Relaxed structures from a DFT study of an adatom of O on free-standing monolayer 1T-ZrSe2

They can include metastable forms and reference structures, such as a clean host or a free molecule. Learned potentials proposed many of the starting structures, and made any amorphous part.

A slab (OSe72Zr36), relaxed in HSE06:
109
Lattice="22.7534 0 0 -11.3767 19.705 0 0 0 19" pbc="T T F"
Se 1.932 1.194 7.51
Se 11.275 17.519 7.549
Se 17.062 1.088 7.641
Se 20.874 1.099 7.587
Se -0.013 4.418 7.605
Se 3.815 4.414 7.611
Se 7.567 4.369 7.624
Se 11.373 4.372 7.627
Se 15.168 4.369 7.637
Se 18.957 4.381 7.627
Se 5.689 7.688 7.638
Se 9.474 7.674 7.629
Se 13.278 7.662 7.642
Se 7.558 17.513 7.648
Se 5.611 1.04 7.664
Se 9.462 1.073 7.666
Se 13.259 1.071 7.663
Se -1.899 7.693 7.669
Se 1.897 7.699 7.654
Se 17.08 7.652 7.664
Se 15.205 10.903 7.69
Se -0.006 10.989 7.723
Se 3.786 10.972 7.682
Se 7.584 10.966 7.651
Se 11.398 10.984 7.67
Se 1.867 14.236 7.734
Se 5.675 14.238 7.683
Se 9.503 14.227 7.669
Se -0.039 17.487 7.745
Se 3.77 17.506 7.691
Se -3.788 10.996 7.756
Se -1.93 14.239 7.811
Se 13.379 14.358 7.873
Se -7.426 17.376 7.851
Se -3.939 17.4 7.935
Se -5.695 14.357 7.98
Zr 0.098 0.014 9.116
Zr 1.903 3.321 9.125
Zr 18.982 0.016 9.18
Zr -1.886 3.277 9.152
Zr 5.683 3.26 9.183
Zr 9.447 3.256 9.193
Zr 13.26 3.273 9.196
Zr 17.065 3.273 9.197
Zr -3.774 6.544 9.22
Zr 11.356 6.536 9.177
Zr 15.163 6.542 9.212
Zr 0.007 6.586 9.199
Zr 3.8 6.577 9.2
Zr 7.579 6.568 9.19
Zr 13.237 9.8 9.241
Zr 1.899 9.867 9.245
Zr 5.685 9.859 9.222
Zr 9.478 9.864 9.194
Zr 15.184 12.983 9.242
Zr 7.587 13.141 9.222
Zr 5.663 16.434 9.241
Zr 9.431 16.432 9.21
Zr -9.611 16.714 9.21
Zr -7.744 19.675 9.221
Zr -3.846 19.668 9.222
Zr 3.787 19.702 9.229
Zr 11.357 0 9.25
Zr 17.1 9.784 9.263
Zr -1.88 9.863 9.265
Zr 3.792 13.15 9.265
Zr -0.002 13.16 9.342
Zr 11.395 13.169 9.264
Zr 1.863 16.427 9.293
Zr -3.78 13.148 9.394
Zr -1.955 16.456 9.37
O -9.555 18.753 9.781
Zr -5.878 16.381 9.86
Se 0.031 2.16 10.699
Se 3.731 2.184 10.738
Se 18.988 2.193 10.743
Se 1.901 5.467 10.742
Se 5.684 5.467 10.748
Se 9.474 5.482 10.747
Se 9.564 18.665 10.714
Se 7.568 2.243 10.769
Se 11.364 2.214 10.773
Se 15.171 2.203 10.767
Se -1.877 5.445 10.755
Se 13.257 5.464 10.757
Se 17.069 5.454 10.768
Se -3.774 8.713 10.816
Se 0.017 8.738 10.804
Se 11.353 8.738 10.769
Se 15.157 8.713 10.788
Se 3.808 8.754 10.784
Se 7.594 8.755 10.76
Se 1.925 12.028 10.843
Se 5.709 12.042 10.796
Se 9.481 12.043 10.786
Se 13.231 11.981 10.812
Se 3.813 15.336 10.827
Se 7.594 15.338 10.788
Se 11.363 15.402 10.775
Se 1.9 18.642 10.816
Se 5.718 18.638 10.774
Se -5.671 11.926 10.894
Se -1.864 11.998 10.899
Se 0.038 15.336 10.895
Se -1.915 18.678 10.852
Se -5.723 18.877 10.91
Se -3.673 15.293 11.042
Se -7.053 14.522 11.489
Se -8.093 16.627 11.49

A slab (OSe72Zr36, charge +2), relaxed in HSE06:
109
Lattice="22.7534 0 0 -11.3767 19.705 0 0 0 19" pbc="T T F"
Se 20.854 1.11 7.176
Se 2.051 1.205 7.191
Se 16.906 1.188 7.22
Se 9.466 14.042 7.198
Se 7.583 17.514 7.19
Se 11.291 17.562 7.242
Se 0.036 4.42 7.275
Se 18.908 4.404 7.297
Se -1.902 7.676 7.313
Se -3.807 10.946 7.324
Se 0.003 10.948 7.329
Se 15.139 10.92 7.348
Se -5.694 14.235 7.293
Se -1.901 14.246 7.324
Se 1.886 14.232 7.314
Se 5.676 14.184 7.279
Se 13.25 14.195 7.258
Se -7.566 17.553 7.257
Se -3.783 17.557 7.347
Se 3.751 17.551 7.3
Se 5.74 1.134 7.37
Se 9.494 1.124 7.43
Se 13.251 1.126 7.417
Se 3.857 4.414 7.366
Se 7.621 4.383 7.45
Se 15.13 4.384 7.417
Se 5.721 7.645 7.408
Se 9.495 7.627 7.449
Se 13.254 7.636 7.43
Se 1.927 7.67 7.351
Se 17.024 7.657 7.365
Se 3.804 10.921 7.352
Se 7.587 10.874 7.367
Se 11.37 10.88 7.37
Se -0.012 17.556 7.365
Se 11.382 4.375 7.476
Zr 18.788 0.107 8.536
Zr 0.169 0.159 8.599
Zr 9.433 16.19 8.617
Zr -9.477 16.418 8.731
Zr -1.894 3.319 8.768
Zr -7.58 13.139 8.847
Zr -5.689 16.416 8.845
Zr 5.663 16.404 8.775
Zr 3.847 0.017 8.875
Zr 1.933 3.365 8.876
Zr 17.047 3.352 8.944
Zr -3.78 6.595 8.876
Zr -0.001 6.594 8.869
Zr -5.685 9.863 8.902
Zr -1.899 9.867 8.886
Zr 1.888 9.859 8.908
Zr -3.796 13.14 8.874
Zr -0.012 13.134 8.886
Zr 3.772 13.126 8.872
Zr 7.536 13.063 8.88
Zr 11.391 13.079 8.876
Zr -1.903 16.414 8.901
Zr 1.882 16.399 8.876
Zr 3.729 19.69 8.947
Zr 7.596 0.005 8.966
Zr 11.356 -0.002 8.987
Zr 5.705 3.304 8.988
Zr 9.482 3.291 9.046
Zr 13.261 3.292 9.045
Zr 3.804 6.591 8.952
Zr 7.59 6.566 9.022
Zr 11.372 6.564 9.045
Zr 15.16 6.589 8.987
Zr 5.675 9.831 8.954
Zr 9.474 9.828 8.987
Zr 13.275 9.841 8.966
Se 9.648 18.511 10.19
Se 19.019 2.072 10.31
Se -0.011 2.151 10.322
Se 7.613 15.351 10.332
Se 11.325 15.38 10.312
Se -9.567 18.631 10.305
Se 5.826 18.625 10.312
Se -1.892 5.433 10.405
Se -5.708 12.073 10.439
Se -1.91 12.052 10.447
Se -3.828 15.33 10.438
Se 3.832 15.345 10.408
Se -7.652 15.366 10.376
Se 3.759 2.178 10.461
Se 15.225 2.159 10.514
Se 1.868 5.474 10.47
Se 17.115 5.471 10.503
Se -3.786 8.76 10.455
Se -0.016 8.756 10.454
Se 3.77 8.771 10.509
Se 15.193 8.783 10.519
Se 1.892 12.06 10.455
Se 5.675 12.066 10.473
Se 9.476 12.072 10.464
Se 13.273 12.092 10.463
Se 0.003 15.323 10.454
Se -5.736 18.586 10.462
Se -1.907 18.578 10.518
Se 1.925 18.571 10.503
Se 7.569 2.166 10.56
Se 11.388 2.159 10.586
Se 5.667 5.477 10.551
Se 9.481 5.473 10.603
Se 13.305 5.48 10.586
Se 7.572 8.773 10.552
Se 11.39 8.781 10.56
O 9.554 18.579 11.824

A slab (OSe72Zr36, charge +2), relaxed in HSE06:
109
Lattice="22.7534 0 0 -11.3767 19.705 0 0 0 19" pbc="T T F"
Se 9.505 14.014 7.676
Se 0.033 4.358 7.78
Se 1.889 7.623 7.836
Se 5.686 7.605 7.85
Se -1.862 7.669 7.785
Se 17.011 7.683 7.813
Se 3.787 10.926 7.825
Se 7.575 10.853 7.808
Se 11.37 10.879 7.816
Se 15.142 10.948 7.807
Se -3.77 10.973 7.777
Se 0.028 10.966 7.81
Se 13.27 14.225 7.823
Se -5.655 14.262 7.809
Se -1.85 14.269 7.839
Se -7.542 17.527 7.849
Se 5.726 1.084 7.897
Se 3.791 4.337 7.878
Se 7.599 4.339 7.909
Se 15.011 4.435 7.876
Se 18.859 4.389 7.853
Se 9.476 7.606 7.884
Se 13.204 7.668 7.857
Se 1.939 14.297 7.885
Se 5.674 14.259 7.88
Se -3.744 17.527 7.879
Se 11.424 17.589 7.915
Se 20.903 0.876 8.043
Se 1.81 1.015 8.018
Se 9.562 1.086 7.957
Se 11.381 4.345 7.976
Se 7.587 17.516 7.999
Se 0.087 17.552 7.957
Se 3.898 17.678 8.138
Se 13.455 1.051 8.154
Se 17.464 1.17 8.682
Zr 9.557 16.139 9.089
Zr -1.807 3.291 9.218
Zr -3.752 6.645 9.3
Zr -5.659 9.903 9.316
Zr -1.882 9.875 9.344
Zr -7.54 13.151 9.335
Zr 3.789 0.001 9.437
Zr 1.927 3.226 9.446
Zr 3.77 6.526 9.422
Zr 0.017 6.572 9.419
Zr 15.067 6.747 9.424
Zr 1.9 9.834 9.386
Zr 5.663 9.783 9.385
Zr 9.449 9.789 9.426
Zr 13.259 9.879 9.419
Zr 7.537 13.014 9.355
Zr 11.401 13.014 9.356
Zr 0.008 13.128 9.397
Zr 3.788 13.085 9.411
Zr -3.767 13.16 9.363
Zr -9.404 16.409 9.358
Zr -5.641 16.429 9.43
Zr -1.858 16.424 9.449
Zr 5.697 3.264 9.466
Zr 9.457 3.275 9.521
Zr 16.822 3.711 9.471
Zr 7.554 6.537 9.453
Zr 11.325 6.558 9.51
Zr 1.93 16.391 9.519
Zr -3.796 19.689 9.469
Zr -0.009 19.701 9.547
Zr 13.191 3.292 9.636
Zr 5.713 16.307 9.621
Zr 11.332 19.617 9.832
Zr 7.941 19.302 9.889
Zr 3.752 19.658 9.931
Se 18.653 2.082 10.64
Se -1.951 5.401 10.882
Se -0.027 8.746 10.94
Se -3.785 8.784 10.901
Se -1.887 12.036 10.935
Se 9.492 12.011 10.926
Se -5.669 12.05 10.914
Se 13.287 12.063 10.948
Se 7.722 15.168 10.909
Se -7.562 15.289 10.949
Se 11.356 15.29 10.931
Se 3.783 2.174 11.029
Se -0.061 2.344 11.02
Se 1.873 5.479 10.981
Se 5.664 5.462 11.012
Se 17.064 5.673 11.033
Se 3.776 8.743 10.962
Se 7.56 8.744 10.99
Se 11.373 8.787 11.002
Se 15.193 8.838 10.978
Se 1.893 12.005 10.962
Se 5.698 11.987 10.953
Se -3.767 15.299 10.977
Se 0.017 15.295 11.018
Se -5.645 18.582 11.013
O 9.555 19.581 11.026
Se 7.562 2.167 11.051
Se 11.333 2.183 11.138
Se 9.449 5.479 11.06
Se 13.275 5.57 11.061
Se 3.795 15.221 11.077
Se -9.312 18.512 11.075
Se -1.88 18.58 11.057
Se 15.173 2.359 11.166
Se 10.074 17.701 11.324
Se 5.828 18.428 11.292
Se 1.855 18.539 11.252

A slab (OSe72Zr36, charge +1, net moment 1 μB), relaxed in HSE06:
109
Lattice="22.7534 0 0 -11.3767 19.705 0 0 0 19" pbc="T T F"
Se 2.035 1.162 7.17
Se 16.926 1.16 7.173
Se 0.018 4.374 7.229
Se 18.941 4.374 7.231
Se -1.897 7.661 7.234
Se -3.794 10.944 7.25
Se -0.001 10.944 7.248
Se 9.479 14.117 7.17
Se -5.681 14.228 7.24
Se 1.887 14.228 7.24
Se 5.688 14.202 7.23
Se 13.272 14.203 7.232
Se -7.552 17.53 7.229
Se 3.758 17.531 7.23
Se 7.583 17.53 7.191
Se 11.373 17.531 7.194
Se 20.856 1.014 7.266
Se 5.731 1.118 7.278
Se 9.481 1.116 7.296
Se 13.232 1.118 7.281
Se 3.832 4.398 7.273
Se 7.599 4.392 7.314
Se 11.363 4.392 7.315
Se 15.13 4.397 7.277
Se 1.912 7.658 7.258
Se 5.708 7.663 7.29
Se 9.481 7.663 7.316
Se 13.254 7.662 7.293
Se 17.048 7.658 7.261
Se 3.801 10.934 7.261
Se 7.591 10.93 7.283
Se 11.37 10.93 7.284
Se 15.159 10.934 7.264
Se -1.897 14.232 7.253
Se -3.781 17.532 7.267
Se -0.013 17.532 7.268
Zr 0.219 0.08 8.637
Zr 18.741 0.076 8.639
Zr 9.476 16.24 8.589
Zr -9.468 16.415 8.743
Zr 5.672 16.412 8.741
Zr 3.878 -0.001 8.826
Zr 15.083 -0.002 8.83
Zr 1.933 3.337 8.821
Zr 17.028 3.336 8.825
Zr 20.857 3.27 8.757
Zr -3.784 6.569 8.793
Zr -0.009 6.569 8.79
Zr 3.8 6.583 8.842
Zr 15.16 6.583 8.845
Zr -1.897 9.849 8.81
Zr 5.677 9.838 8.845
Zr 13.283 9.839 8.847
Zr -5.681 9.853 8.813
Zr 1.887 9.852 8.811
Zr -7.566 13.138 8.799
Zr -3.786 13.13 8.815
Zr -0.008 13.129 8.815
Zr 3.772 13.137 8.797
Zr 7.542 13.09 8.842
Zr 11.417 13.091 8.842
Zr -5.678 16.407 8.799
Zr -1.897 16.411 8.821
Zr 1.883 16.407 8.8
Zr 7.608 0.001 8.852
Zr 11.352 0.001 8.853
Zr 5.71 3.299 8.873
Zr 9.48 3.295 8.888
Zr 13.251 3.298 8.876
Zr 7.591 6.573 8.885
Zr 11.37 6.573 8.887
Zr 9.48 9.846 8.878
Se 9.485 18.718 10.179
Se 0.015 2.153 10.305
Se 18.949 2.15 10.306
Se -1.895 5.44 10.343
Se -7.603 15.338 10.347
Se 3.81 15.337 10.346
Se 7.628 15.375 10.289
Se 11.33 15.376 10.288
Se -9.49 18.616 10.313
Se 5.698 18.613 10.315
Se 3.791 2.186 10.388
Se 7.585 2.182 10.433
Se 11.375 2.181 10.434
Se 15.169 2.185 10.391
Se 1.882 5.477 10.385
Se 5.677 5.484 10.428
Se 13.283 5.484 10.431
Se 17.08 5.476 10.388
Se -3.787 8.744 10.368
Se -0.005 8.744 10.367
Se 3.779 8.768 10.401
Se 7.572 8.773 10.431
Se 11.387 8.774 10.432
Se 15.181 8.768 10.404
Se -5.689 12.044 10.374
Se -1.897 12.034 10.377
Se 1.896 12.044 10.372
Se 5.673 12.061 10.395
Se 9.48 12.066 10.397
Se 13.286 12.062 10.397
Se -3.799 15.32 10.377
Se 0.005 15.319 10.377
Se -5.685 18.592 10.397
Se -1.897 18.593 10.413
Se 1.892 18.591 10.398
Se 9.48 5.482 10.451
O 9.482 18.46 11.83

A slab (OSe72Zr36, charge +1, net moment 1 μB), relaxed in HSE06:
109
Lattice="22.7534 0 0 -11.3767 19.705 0 0 0 19" pbc="T T F"
Se 20.87 1.088 7.192
Se 2.022 1.183 7.171
Se 16.967 1.155 7.171
Se 0.03 4.401 7.228
Se 18.936 4.395 7.23
Se -1.895 7.674 7.238
Se -3.796 10.951 7.248
Se 9.47 14.078 7.174
Se -5.691 14.234 7.235
Se -1.899 14.236 7.247
Se 1.891 14.229 7.239
Se 5.687 14.198 7.231
Se 13.259 14.219 7.233
Se -7.58 17.536 7.231
Se 3.77 17.532 7.231
Se 7.601 17.513 7.196
Se 5.724 1.121 7.276
Se 9.49 1.114 7.292
Se 13.262 1.112 7.284
Se 3.834 4.404 7.278
Se 7.603 4.386 7.315
Se 11.377 4.381 7.318
Se 15.15 4.384 7.285
Se 9.486 7.647 7.317
Se 13.262 7.649 7.294
Se 1.917 7.667 7.265
Se 5.708 7.654 7.296
Se 17.048 7.664 7.263
Se 0.001 10.949 7.25
Se 3.802 10.931 7.267
Se 7.585 10.902 7.281
Se 11.373 10.906 7.279
Se 15.156 10.937 7.262
Se -3.788 17.535 7.259
Se -0.006 17.533 7.262
Se 11.308 17.557 7.266
Zr 18.805 0.096 8.59
Zr 0.177 0.153 8.639
Zr 9.441 16.193 8.639
Zr -1.895 3.304 8.741
Zr 5.675 16.414 8.744
Zr 3.857 0.008 8.823
Zr 7.602 0.002 8.844
Zr 11.361 0 8.846
Zr 17.046 3.346 8.843
Zr 1.938 3.362 8.827
Zr -3.782 6.587 8.797
Zr -0.006 6.588 8.797
Zr 15.162 6.587 8.847
Zr 13.282 9.84 8.847
Zr -5.685 9.862 8.813
Zr -1.899 9.864 8.812
Zr 1.888 9.86 8.818
Zr -7.579 13.146 8.794
Zr -3.794 13.14 8.809
Zr -0.009 13.137 8.812
Zr 3.775 13.135 8.799
Zr 7.541 13.066 8.831
Zr 11.405 13.081 8.828
Zr -5.692 16.415 8.792
Zr -1.9 16.416 8.811
Zr 1.888 16.407 8.797
Zr 13.26 16.43 8.759
Zr 3.733 19.695 8.842
Zr 5.711 3.298 8.875
Zr 9.488 3.29 8.887
Zr 13.267 3.29 8.879
Zr 3.806 6.591 8.851
Zr 7.594 6.565 8.889
Zr 11.378 6.563 8.889
Zr 5.678 9.834 8.853
Zr 9.483 9.829 8.877
Se 9.572 18.557 10.177
Se 18.982 2.13 10.29
Se -0.001 2.181 10.313
Se -1.895 5.455 10.345
Se -7.612 15.345 10.345
Se 3.811 15.338 10.346
Se 7.594 15.334 10.316
Se 11.338 15.335 10.309
Se -9.508 18.644 10.306
Se 5.756 18.628 10.29
Se 3.788 2.193 10.389
Se 7.588 2.177 10.43
Se 11.385 2.173 10.432
Se 15.19 2.179 10.397
Se 1.881 5.488 10.396
Se 5.681 5.481 10.433
Se 13.293 5.477 10.433
Se 17.09 5.479 10.396
Se -3.789 8.759 10.372
Se -0.008 8.759 10.374
Se 3.776 8.768 10.411
Se 7.576 8.762 10.435
Se 11.391 8.763 10.432
Se 15.186 8.765 10.404
Se -1.902 12.048 10.374
Se 9.477 12.046 10.393
Se -5.695 12.055 10.368
Se 1.893 12.052 10.375
Se 5.669 12.05 10.398
Se 13.284 12.055 10.391
Se -3.805 15.33 10.367
Se 0.003 15.327 10.371
Se -5.693 18.598 10.387
Se -1.893 18.596 10.402
Se 1.907 18.59 10.396
Se 9.487 5.471 10.453
O 9.349 18.683 11.829

A slab (OSe72Zr36), relaxed in HSE06:
109
Lattice="22.7534 0 0 -11.3767 19.705 0 0 0 19" pbc="T T F"
Se 20.857 1.102 7.14
Se 7.58 17.515 7.139
Se 11.38 17.516 7.14
Se 1.98 1.145 7.186
Se 16.982 1.144 7.184
Se 0.016 4.393 7.225
Se 18.945 4.393 7.223
Se -1.896 7.67 7.245
Se 9.48 14.136 7.184
Se -5.683 14.23 7.243
Se 1.891 14.229 7.244
Se 5.685 14.213 7.221
Se 13.276 14.214 7.221
Se -7.566 17.524 7.223
Se 3.773 17.524 7.222
Se 5.709 1.108 7.268
Se 9.481 1.107 7.284
Se 13.252 1.107 7.267
Se 3.811 4.392 7.269
Se 7.591 4.384 7.294
Se 11.368 4.384 7.293
Se 15.149 4.391 7.267
Se 1.908 7.665 7.262
Se 5.697 7.658 7.283
Se 9.48 7.655 7.292
Se 13.263 7.658 7.282
Se 17.052 7.666 7.26
Se -3.795 10.946 7.257
Se 0.003 10.946 7.257
Se 3.796 10.936 7.26
Se 7.583 10.925 7.266
Se 11.377 10.925 7.265
Se 15.164 10.937 7.259
Se -1.896 14.236 7.257
Se -3.785 17.527 7.261
Se -0.008 17.527 7.261
Zr 0.057 0.035 8.629
Zr 18.899 0.037 8.63
Zr 9.479 16.357 8.628
Zr 7.584 0.004 8.838
Zr 11.373 0.004 8.838
Zr -1.896 3.285 8.757
Zr 1.895 3.296 8.813
Zr 5.689 3.286 8.844
Zr 13.272 3.286 8.842
Zr 17.064 3.297 8.81
Zr -3.792 6.57 8.801
Zr -0.002 6.571 8.802
Zr 3.795 6.57 8.839
Zr 15.164 6.572 8.837
Zr -5.689 9.853 8.824
Zr -1.897 9.855 8.816
Zr 1.896 9.853 8.825
Zr 5.689 9.851 8.837
Zr 9.48 9.853 8.84
Zr 13.27 9.853 8.835
Zr -7.584 13.138 8.798
Zr -3.792 13.138 8.815
Zr -0.001 13.137 8.815
Zr 3.79 13.139 8.799
Zr 7.575 13.133 8.809
Zr 11.384 13.135 8.808
Zr -9.481 16.422 8.755
Zr -5.689 16.421 8.8
Zr -1.896 16.423 8.825
Zr 1.895 16.421 8.8
Zr 5.689 16.422 8.754
Zr -7.579 19.701 8.811
Zr 3.782 19.701 8.81
Zr 9.48 3.287 8.861
Zr 7.585 6.569 8.86
Zr 11.375 6.569 8.859
Se 9.483 18.61 10.2
Se -0.022 2.14 10.298
Se 18.98 2.14 10.296
Se -1.897 5.448 10.346
Se -7.608 15.34 10.344
Se 3.816 15.341 10.344
Se 7.617 15.37 10.295
Se 11.344 15.368 10.295
Se -9.534 18.618 10.296
Se 5.742 18.619 10.295
Se 3.776 2.181 10.379
Se 7.578 2.184 10.411
Se 11.382 2.184 10.41
Se 15.184 2.181 10.377
Se 1.881 5.467 10.379
Se 5.68 5.473 10.411
Se 9.481 5.475 10.423
Se 13.281 5.473 10.409
Se 17.079 5.467 10.377
Se -3.789 8.751 10.375
Se -0.004 8.751 10.376
Se 3.787 8.763 10.396
Se 7.582 8.768 10.409
Se 11.379 8.768 10.408
Se 15.174 8.762 10.394
Se -1.896 12.043 10.377
Se -5.694 12.051 10.374
Se 1.901 12.051 10.375
Se 5.688 12.06 10.376
Se 9.48 12.063 10.375
Se 13.273 12.059 10.375
Se -3.802 15.328 10.375
Se 0.009 15.328 10.375
Se -5.702 18.602 10.378
Se -1.896 18.605 10.396
Se 1.911 18.602 10.377
O 9.475 18.614 11.861

A slab (OSe72Zr36, charge +1, net moment 1 μB), relaxed in HSE06:
109
Lattice="22.7534 0 0 -11.3767 19.705 0 0 0 19" pbc="T T F"
Se 9.495 14.011 7.666
Se 0.033 4.357 7.791
Se 1.881 7.621 7.842
Se 5.676 7.6 7.836
Se 9.464 7.602 7.842
Se -1.865 7.674 7.803
Se 13.2 7.67 7.82
Se 17.016 7.702 7.819
Se 7.565 10.848 7.783
Se 3.782 10.923 7.823
Se 11.358 10.88 7.787
Se -3.772 10.976 7.806
Se 0.026 10.966 7.824
Se 15.157 10.967 7.816
Se 13.288 14.228 7.847
Se -5.659 14.259 7.849
Se 5.719 1.071 7.909
Se 9.558 1.077 7.946
Se 3.783 4.329 7.88
Se 7.591 4.331 7.891
Se 11.376 4.341 7.937
Se 15.012 4.446 7.855
Se 18.862 4.402 7.854
Se -1.85 14.266 7.857
Se 1.942 14.291 7.887
Se 5.678 14.251 7.871
Se -7.542 17.518 7.891
Se -3.747 17.52 7.898
Se 20.917 0.874 8.043
Se 1.815 1.002 8.038
Se 0.088 17.544 7.956
Se 7.616 17.481 8.001
Se 11.44 17.566 7.952
Se 13.458 1.048 8.131
Se 3.906 17.672 8.126
Se 17.473 1.181 8.67
Zr 9.593 16.096 9.147
Zr -1.815 3.287 9.223
Zr -3.769 6.653 9.318
Zr 7.575 13.009 9.335
Zr 3.774 6.525 9.418
Zr 7.566 6.543 9.429
Zr 0.009 6.572 9.433
Zr 15.051 6.775 9.419
Zr 1.905 9.833 9.391
Zr 5.677 9.785 9.374
Zr 9.473 9.797 9.384
Zr -5.684 9.901 9.357
Zr -1.891 9.877 9.364
Zr 13.249 9.898 9.403
Zr 11.419 13 9.367
Zr -7.558 13.134 9.396
Zr 0.015 13.127 9.408
Zr 3.809 13.083 9.41
Zr -3.774 13.156 9.386
Zr -9.401 16.386 9.41
Zr 11.376 0.004 9.531
Zr 1.924 3.22 9.458
Zr 5.701 3.263 9.461
Zr 9.467 3.285 9.497
Zr 16.815 3.729 9.465
Zr 11.34 6.582 9.456
Zr -5.64 16.419 9.462
Zr -1.85 16.423 9.46
Zr 1.947 16.39 9.511
Zr -7.592 19.697 9.47
Zr -3.793 19.688 9.476
Zr 13.199 3.314 9.593
Zr 5.743 16.3 9.603
Zr 7.949 19.289 9.868
Zr 11.327 19.6 9.854
Zr 3.762 19.663 9.905
Se 18.654 2.081 10.629
Se -1.953 5.398 10.89
Se -3.777 8.785 10.925
Se 5.71 11.979 10.941
Se 9.49 11.989 10.924
Se 7.714 15.144 10.929
Se 3.789 2.183 11.039
Se 7.573 2.176 11.042
Se -0.065 2.342 11.027
Se 1.878 5.478 10.985
Se 5.672 5.463 10.998
Se 9.459 5.484 11.025
Se 13.261 5.573 11.039
Se 17.06 5.679 11.039
Se -0.019 8.745 10.951
Se 3.784 8.739 10.957
Se 7.57 8.738 10.962
Se 11.366 8.779 10.983
Se 15.197 8.847 10.995
Se -1.874 12.038 10.954
Se 1.904 12.004 10.965
Se -5.654 12.052 10.954
Se 13.302 12.054 10.99
Se -7.547 15.293 10.997
Se -3.749 15.303 11.001
Se 0.033 15.3 11.023
Se 11.381 15.268 10.989
Se -5.631 18.588 11.036
O 9.545 19.588 11.031
Se 11.342 2.195 11.109
Se 15.166 2.364 11.145
Se 3.808 15.221 11.068
Se -9.313 18.52 11.113
Se -1.864 18.589 11.056
Se 1.868 18.548 11.237
Se 10.067 17.694 11.334
Se 5.832 18.429 11.274

A slab (OSe72Zr36, charge -1, net moment 1 μB), relaxed in HSE06:
109
Lattice="22.7534 0 0 -11.3767 19.705 0 0 0 19" pbc="T T F"
Se 11.38 4.366 7.129
Se 5.672 7.648 7.145
Se 9.476 7.665 7.128
Se 13.283 7.664 7.133
Se -3.796 10.949 7.118
Se -0.003 10.933 7.101
Se 3.794 10.948 7.111
Se -1.913 14.236 7.108
Se 1.908 14.237 7.105
Se -0.002 17.509 7.116
Se 9.455 1.081 7.151
Se 13.299 1.082 7.156
Se 7.536 4.347 7.176
Se 15.223 4.346 7.19
Se -1.882 7.626 7.181
Se 1.877 7.626 7.175
Se 17.082 7.647 7.157
Se 7.59 10.971 7.152
Se 11.378 11.001 7.185
Se 15.164 10.972 7.159
Se -5.715 14.267 7.194
Se 5.713 14.267 7.189
Se -3.841 17.512 7.19
Se 3.836 17.515 7.191
Se 5.607 1.062 7.313
Se 17.146 1.065 7.328
Se 3.731 4.325 7.305
Se 19.021 4.323 7.321
Se 9.495 14.308 7.318
Se 13.257 14.31 7.321
Se -0.005 4.313 7.371
Se -7.644 17.545 7.383
Se 7.639 17.549 7.386
Se 1.741 1.006 7.751
Se 21.006 1.006 7.764
Se 11.374 17.69 7.756
Zr -0.004 13.14 8.644
Zr 9.474 3.276 8.691
Zr 13.277 3.275 8.7
Zr 7.576 6.566 8.691
Zr 11.375 6.567 8.68
Zr 15.176 6.566 8.703
Zr -5.69 9.853 8.688
Zr -1.902 9.85 8.684
Zr 1.897 9.851 8.677
Zr 5.687 9.853 8.679
Zr 9.477 9.859 8.696
Zr 13.274 9.86 8.7
Zr -3.802 13.139 8.693
Zr 3.796 13.138 8.685
Zr -1.903 16.428 8.69
Zr 1.897 16.427 8.689
Zr -0.002 19.703 8.682
Zr 5.671 3.274 8.826
Zr 17.08 3.274 8.846
Zr -3.778 6.55 8.763
Zr -0.001 6.562 8.809
Zr 3.777 6.551 8.75
Zr -7.596 13.159 8.773
Zr 7.592 13.157 8.766
Zr 11.375 13.154 8.837
Zr -5.702 16.426 8.832
Zr 5.696 16.424 8.827
Zr -3.821 19.7 8.763
Zr 3.817 19.699 8.77
Zr -1.871 3.258 9.037
Zr 1.872 3.258 9.021
Zr -9.497 16.457 9.039
Zr 9.492 16.453 9.035
Zr -7.628 19.697 9.037
Zr 7.622 19.695 9.051
Zr -0.008 0.013 10.149
Se 9.488 5.477 10.247
Se -1.879 12.052 10.233
Se 1.876 12.05 10.229
Se -0.003 15.305 10.233
Se 7.639 2.196 10.321
Se 11.373 2.184 10.254
Se 15.108 2.192 10.332
Se 5.718 5.524 10.316
Se 13.26 5.477 10.253
Se 17.034 5.525 10.331
Se 11.374 8.743 10.252
Se -3.794 8.811 10.27
Se 0 8.836 10.28
Se 3.791 8.808 10.262
Se 7.578 8.757 10.252
Se 15.171 8.759 10.26
Se -5.648 12.015 10.275
Se 5.643 12.012 10.269
Se 9.452 11.985 10.327
Se 13.295 11.986 10.33
Se -3.728 15.29 10.293
Se 3.722 15.285 10.289
Se -1.854 18.589 10.268
Se 1.846 18.586 10.27
Se 1.933 5.648 10.418
Se -1.93 5.651 10.427
Se -7.466 15.213 10.437
Se 7.456 15.208 10.433
Se -5.531 18.566 10.433
Se 5.521 18.556 10.438
Se 18.869 2.248 10.545
Se 3.884 2.253 10.527
Se 11.373 15.211 10.536
Se 0.007 2.728 10.777
Se 9.032 18.342 10.787
Se -9.044 18.357 10.781
O -0.019 0.035 11.899
